Relaxed structures from a DFT study of these cases:
- bulk wurtzite Al0.67Sc0.33N; ordered alloy with zigzag chains of the rarer cation, stress-free
- bulk rock-salt VN; stress-free
- a shorted capacitor of wurtzite Al0.67Sc0.33N (0001) between N-ended VN(111) electrodes; 8 cation planes thick, ordered alloy with zigzag chains of the rarer cation, rock-salt VN strained to fit the film, abrupt single-domain model

They can include metastable forms, forms that only their symmetry keeps from distorting, and reference structures, such as a clean host or a free molecule. Many lattices were held, and may come from another functional. Learned potentials proposed many of the starting structures, and made any amorphous part.

An electrode's bulk crystal (VN), relaxed in r2SCAN+rVV10 with the lattice free:
{"group": "Fm-3m", "cell": {"a": 4.097}, "sites": [["N", "4b", 0, 0, 0.5], ["V", "4a", 0, 0, 0]]}

A periodic stack of film and electrode (16 Al, 44 N, 8 Sc and 16 V atoms), relaxed in r2SCAN+rVV10 with its third lattice vector free:
84
Lattice="5.6364 0 0 -2.8182 4.9051 0 0.1413 -1.668 31.2511" pbc="T T T"
Al 2.759 1.697 -0.001
N 2.939 1.871 1.839
N 0.054 3.071 1.827
N 5.416 0.035 2.01
Sc 1.908 0.03 2.256
Al 1.833 3.258 2.425
Al -0.978 1.693 2.498
N 1.759 3.137 4.308
N -1.052 1.794 4.361
N 1.997 0.017 4.489
Sc -0.078 0.006 4.82
Al 2.793 1.69 4.916
Al -0.014 3.255 4.918
N 2.87 1.799 6.799
N 0.061 3.154 6.801
N -0.166 0.018 6.989
Sc 1.915 0.022 7.32
Al -0.98 1.701 7.375
Al 1.838 3.247 7.394
N -1.056 1.803 9.254
N 1.762 3.149 9.274
N 1.991 0.024 9.51
Sc -0.113 0.029 9.796
Al 2.814 1.719 9.872
Al -0.014 3.229 9.871
N 2.907 1.828 11.748
N 0.071 3.113 11.747
N -0.188 0.026 11.983
Sc 1.942 0.023 12.174
Al -0.979 1.713 12.402
Al 1.835 3.233 12.357
N 1.762 3.119 14.232
N 2.045 0.018 14.278
N -1.05 1.814 14.323
Sc -0.019 -0.016 14.633
Al 2.761 1.661 14.831
Al 0 3.309 14.835
N -0.148 0.003 16.741
N 2.814 1.765 16.733
N 0.034 3.211 16.738
Al -0.975 1.659 16.95
Al 1.843 3.295 17.279
Sc 1.84 0.03 17.599
N 1.847 3.295 19.227
N 3.248 0.83 19.31
N 0.459 0.867 19.287
N -0.998 3.321 19.322
V -0.96 1.651 20.046
V 0.399 -0.827 20.425
V 3.292 -0.811 20.409
V 1.835 1.768 20.399
N 4.666 0.093 21.492
N 0.422 2.404 21.559
N 3.258 2.465 21.618
N 1.841 0.014 21.664
V -0.869 3.202 22.723
V 1.781 3.389 22.746
V 0.305 0.737 22.81
V 3.362 0.774 22.76
N 1.813 1.653 23.949
N 0.43 -0.834 24.009
N 3.177 -0.809 24.03
N -1.006 1.708 24.044
V 4.607 0.049 25.08
V 1.821 0.138 25.313
V 0.469 2.416 25.299
V 3.112 2.462 25.294
N 0.366 0.819 26.385
N 3.228 0.842 26.4
N -1.012 3.298 26.357
N 1.802 3.347 26.378
V 0.355 -0.762 27.642
V 3.273 -0.789 27.639
V -1.023 1.601 27.575
N 1.821 -0.097 28.629
N 0.328 2.505 28.637
N 3.281 2.565 28.703
N 4.619 0.087 28.908
V 1.812 1.624 29.001
N 4.62 0.213 30.344
N 1.836 1.535 30.803
Sc 0.112 -1.552 31.076
N 2.079 -1.592 31.23
Al 0.013 1.663 31.231
